Relaxed structures: Pm-3m ScPd3(111) on R-3m Bi2Se3(0001)

4 cells of ScPd3(111) on 7 of Bi2Se3(0001), with [01-1] along [41-50]; the film is strained by −2.2% and −2.2% in the plane and +1.7% along its normal. The learned potential PET-MAD placed the film on the substrate, for up to three pairs of terminations. DFT then relaxed up to 6 Å on each side of the interface, with the rest of the substrate held and the rest of the film rigid, and the same atoms of each slab alone.

The interface (42 Bi, 72 Pd, 24 Sc and 63 Se atoms), relaxed in r2SCAN+rVV10:
201
Lattice="-2.0738 10.7757 0 -8.2951 -7.1838 0 0 0 53.76" pbc="T T F"
Se -8.287 -7.177 6.724
Se -6.213 -3.585 6.724
Se -8.287 0.007 6.724
Se -4.139 0.007 6.724
Se -6.213 3.599 6.724
Se -2.066 3.599 6.724
Se -4.139 7.191 6.724
Bi -8.289 -2.388 8.263
Bi -4.141 -2.388 8.263
Bi -6.215 1.204 8.263
Bi -2.067 1.204 8.263
Bi -8.289 4.795 8.263
Bi -4.141 4.795 8.263
Bi -2.067 8.387 8.263
Se -8.29 -4.786 10.2
Se -6.216 -1.194 10.2
Se -2.069 -1.194 10.2
Se -8.29 2.398 10.2
Se -4.143 2.398 10.2
Se -6.216 5.99 10.2
Se -2.069 5.99 10.2
Bi -6.221 -3.592 12.119
Bi -8.295 0 12.119
Bi -4.148 0 12.119
Bi 0 0 12.119
Bi -6.221 3.592 12.119
Bi -2.074 3.592 12.119
Bi -4.148 7.184 12.119
Se -8.295 -2.395 13.677
Se -4.148 -2.395 13.677
Se -6.221 1.197 13.677
Se -2.074 1.197 13.677
Se -8.295 4.789 13.677
Se -4.148 4.789 13.677
Se -2.074 8.381 13.677
Se -8.295 -4.789 16.424
Se -6.221 -1.197 16.424
Se -2.074 -1.197 16.424
Se -8.295 2.395 16.424
Se -4.148 2.395 16.424
Se -6.221 5.986 16.424
Se -2.074 5.986 16.424
Bi -6.221 -3.592 17.983
Bi -8.295 0 17.983
Bi -4.148 0 17.983
Bi 0 0 17.983
Bi -6.221 3.592 17.983
Bi -2.074 3.592 17.983
Bi -4.148 7.184 17.983
Se -8.295 -2.395 19.918
Se -4.148 -2.395 19.918
Se -6.221 1.197 19.918
Se -2.074 1.197 19.918
Se -8.295 4.789 19.918
Se -4.148 4.789 19.918
Se -2.074 8.381 19.918
Bi -8.295 -4.789 21.854
Bi -6.221 -1.197 21.854
Bi -2.074 -1.197 21.854
Bi -8.295 2.395 21.854
Bi -4.148 2.395 21.854
Bi -6.221 5.986 21.854
Bi -2.074 5.986 21.854
Se -6.221 -3.592 23.413
Se -8.295 0 23.413
Se -4.148 0 23.413
Se 0 0 23.413
Se -6.221 3.592 23.413
Se -2.074 3.592 23.413
Se -4.148 7.184 23.413
Se -8.295 -2.395 26.159
Se -4.148 -2.395 26.159
Se -6.221 1.197 26.159
Se -2.074 1.197 26.159
Se -8.295 4.789 26.159
Se -4.148 4.789 26.159
Se -2.074 8.381 26.159
Bi -8.295 -4.789 27.718
Bi -6.221 -1.197 27.718
Bi -2.074 -1.197 27.718
Bi -8.295 2.395 27.718
Bi -4.148 2.395 27.718
Bi -6.221 5.986 27.718
Bi -2.074 5.986 27.718
Se -4.148 7.186 29.594
Se -6.194 -3.633 29.698
Se -4.209 -0.06 29.748
Se -0.045 -0.011 29.705
Se -8.309 0.088 29.748
Se -6.136 3.561 29.742
Se -2.068 3.621 29.703
Bi -8.248 -2.359 31.484
Bi -2.127 1.216 31.499
Bi -8.283 4.719 31.484
Bi -4.083 -2.413 31.586
Bi -4.163 4.856 31.601
Bi -2.122 8.321 31.6
Bi -6.221 1.198 31.714
Se -8.287 -4.787 32.953
Se -6.113 -1.302 33.266
Se -2.117 -1.048 33.346
Se -8.45 2.35 33.277
Se -4.118 2.552 33.28
Se -6.35 5.874 33.339
Se -1.916 5.932 33.355
Pd -2.059 0.542 35.45
Pd -7.764 5.106 35.446
Pd -6.267 -2.986 35.457
Pd -8.866 -2.118 35.453
Pd -6.789 -0.314 35.507
Pd -4.663 1.438 35.51
Pd -7.241 2.406 35.517
Pd -2.603 3.222 35.458
Pd -9.817 3.295 35.46
Pd -3.167 5.944 35.528
Pd -5.705 6.919 35.524
Pd -3.595 8.627 35.522
Sc -8.3 -4.81 35.639
Sc -4.171 -1.222 35.554
Sc -9.337 0.6 35.558
Sc -5.179 4.163 35.551
Pd -7.251 -6.011 37.791
Sc -5.206 -4.216 37.812
Pd -7.792 -3.3 37.792
Pd -3.129 -2.418 37.801
Pd -5.712 -1.521 37.799
Pd -8.306 -0.615 37.785
Sc -1.044 -0.613 37.814
Pd -3.642 0.274 37.786
Pd -8.825 2.074 37.803
Pd -1.571 2.06 37.789
Pd -4.154 2.974 37.8
Pd -6.742 3.868 37.786
Sc -2.075 4.758 37.818
Pd -4.669 5.66 37.804
Pd -2.599 7.469 37.803
Sc -6.23 1.173 37.855
Pd -6.75 -4.515 40.121
Pd -4.676 -2.719 40.121
Sc -7.268 -1.821 40.121
Pd -2.602 -0.923 40.121
Pd -5.194 -0.025 40.121
Pd -7.787 0.873 40.121
Pd -0.528 0.873 40.121
Sc -3.12 1.771 40.121
Pd -5.713 2.669 40.121
Sc -8.305 3.567 40.121
Pd -1.047 3.567 40.121
Pd -3.639 4.465 40.121
Pd -6.231 5.363 40.121
Pd -1.565 6.261 40.121
Sc -4.157 7.159 40.121
Pd -2.084 8.955 40.121
Sc -8.305 -4.814 42.451
Pd -6.231 -3.018 42.451
Pd -8.823 -2.12 42.451
Sc -4.157 -1.222 42.451
Pd -6.75 -0.324 42.451
Sc -9.342 0.574 42.451
Pd -2.084 0.574 42.451
Pd -4.676 1.472 42.451
Pd -7.268 2.37 42.451
Pd -9.86 3.268 42.451
Pd -2.602 3.268 42.451
Sc -5.194 4.166 42.451
Pd -7.787 5.064 42.451
Pd -3.12 5.962 42.451
Pd -5.713 6.86 42.451
Pd -3.639 8.656 42.451
Pd -7.271 -6.011 44.762
Sc -5.197 -4.216 44.779
Pd -7.79 -3.317 44.762
Pd -3.124 -2.42 44.762
Pd -5.715 -1.521 44.761
Pd -8.308 -0.623 44.762
Sc -1.049 -0.624 44.779
Pd -3.642 0.274 44.762
Sc -6.233 1.172 44.779
Pd -8.827 2.07 44.762
Pd -1.567 2.071 44.761
Pd -4.161 2.968 44.762
Pd -6.752 3.867 44.761
Sc -2.086 4.764 44.779
Pd -4.679 5.662 44.762
Pd -2.604 7.459 44.761
Sc -7.274 -1.82 47.023
Sc -3.127 1.772 47.023
Sc -8.311 3.568 47.023
Sc -4.164 7.16 47.023
Pd -6.737 -4.514 47.052
Pd -4.685 -2.734 47.05
Pd -2.59 -0.922 47.052
Pd -5.206 -0.015 47.053
Pd -7.774 0.874 47.052
Pd -0.538 0.858 47.05
Pd -5.722 2.654 47.05
Pd -1.058 3.577 47.053
Pd -3.627 4.466 47.052
Pd -6.243 5.373 47.053
Pd -1.575 6.246 47.05
Pd -2.095 8.965 47.053

The strained slab of Pm-3m ScPd3(111) alone (72 Pd and 24 Sc atoms), relaxed in r2SCAN+rVV10:
96
Lattice="-2.0738 10.7757 0 -8.2951 -7.1838 0 0 0 25.6" pbc="T T F"
Pd -6.218 -3.021 7.015
Pd -8.825 -2.117 7.015
Pd -6.743 -0.323 7.012
Pd -2.071 0.571 7.015
Pd -4.677 1.475 7.015
Pd -7.255 2.367 7.015
Pd -9.862 3.271 7.015
Pd -2.596 3.269 7.012
Pd -7.78 5.065 7.012
Pd -3.107 5.959 7.015
Pd -5.714 6.862 7.015
Pd -3.633 8.657 7.012
Sc -8.297 -4.806 7.09
Sc -4.149 -1.214 7.09
Sc -9.334 0.582 7.09
Sc -5.186 4.174 7.09
Pd -7.264 -6.013 9.318
Sc -5.189 -4.219 9.302
Pd -7.781 -3.32 9.318
Pd -3.116 -2.421 9.318
Pd -5.706 -1.524 9.318
Pd -8.301 -0.625 9.318
Sc -1.042 -0.627 9.302
Pd -3.634 0.272 9.318
Sc -6.226 1.169 9.302
Pd -8.818 2.068 9.318
Pd -1.558 2.068 9.318
Pd -4.153 2.967 9.318
Pd -6.743 3.864 9.318
Sc -2.079 4.761 9.302
Pd -4.671 5.66 9.318
Pd -2.595 7.456 9.318
Pd -6.745 -4.522 11.635
Pd -4.671 -2.726 11.635
Sc -7.264 -1.828 11.635
Pd -2.598 -0.93 11.635
Pd -5.19 -0.032 11.635
Pd -7.782 0.866 11.635
Pd -0.524 0.866 11.635
Sc -3.116 1.764 11.635
Pd -5.708 2.662 11.635
Sc -8.301 3.56 11.635
Pd -1.042 3.56 11.635
Pd -3.635 4.458 11.635
Pd -6.227 5.356 11.635
Pd -1.561 6.254 11.635
Sc -4.153 7.152 11.635
Pd -2.079 8.948 11.635
Sc -8.301 -4.821 13.965
Pd -6.227 -3.025 13.965
Pd -8.819 -2.127 13.965
Sc -4.153 -1.229 13.965
Pd -6.745 -0.331 13.965
Sc -9.338 0.567 13.965
Pd -2.079 0.567 13.965
Pd -4.671 1.465 13.965
Pd -7.264 2.363 13.965
Pd -9.856 3.261 13.965
Pd -2.598 3.261 13.965
Sc -5.19 4.159 13.965
Pd -7.782 5.057 13.965
Pd -3.116 5.955 13.965
Pd -5.708 6.853 13.965
Pd -3.635 8.648 13.965
Pd -7.267 -6.018 16.276
Sc -5.192 -4.223 16.293
Pd -7.785 -3.325 16.276
Pd -3.119 -2.427 16.276
Pd -5.71 -1.528 16.275
Pd -8.304 -0.631 16.276
Sc -1.044 -0.631 16.293
Pd -3.638 0.267 16.276
Sc -6.229 1.165 16.293
Pd -8.822 2.063 16.276
Pd -1.563 2.064 16.275
Pd -4.156 2.961 16.276
Pd -6.747 3.86 16.275
Sc -2.081 4.756 16.293
Pd -4.675 5.655 16.276
Pd -2.6 7.451 16.275
Sc -7.27 -1.827 18.537
Sc -3.122 1.765 18.537
Sc -8.307 3.561 18.537
Sc -4.159 7.153 18.537
Pd -6.733 -4.521 18.566
Pd -4.681 -2.741 18.564
Pd -2.585 -0.929 18.566
Pd -5.202 -0.022 18.567
Pd -7.77 0.867 18.566
Pd -0.533 0.851 18.564
Pd -5.718 2.647 18.564
Pd -1.054 3.57 18.567
Pd -3.622 4.459 18.566
Pd -6.239 5.365 18.567
Pd -1.57 6.239 18.564
Pd -2.091 8.957 18.567
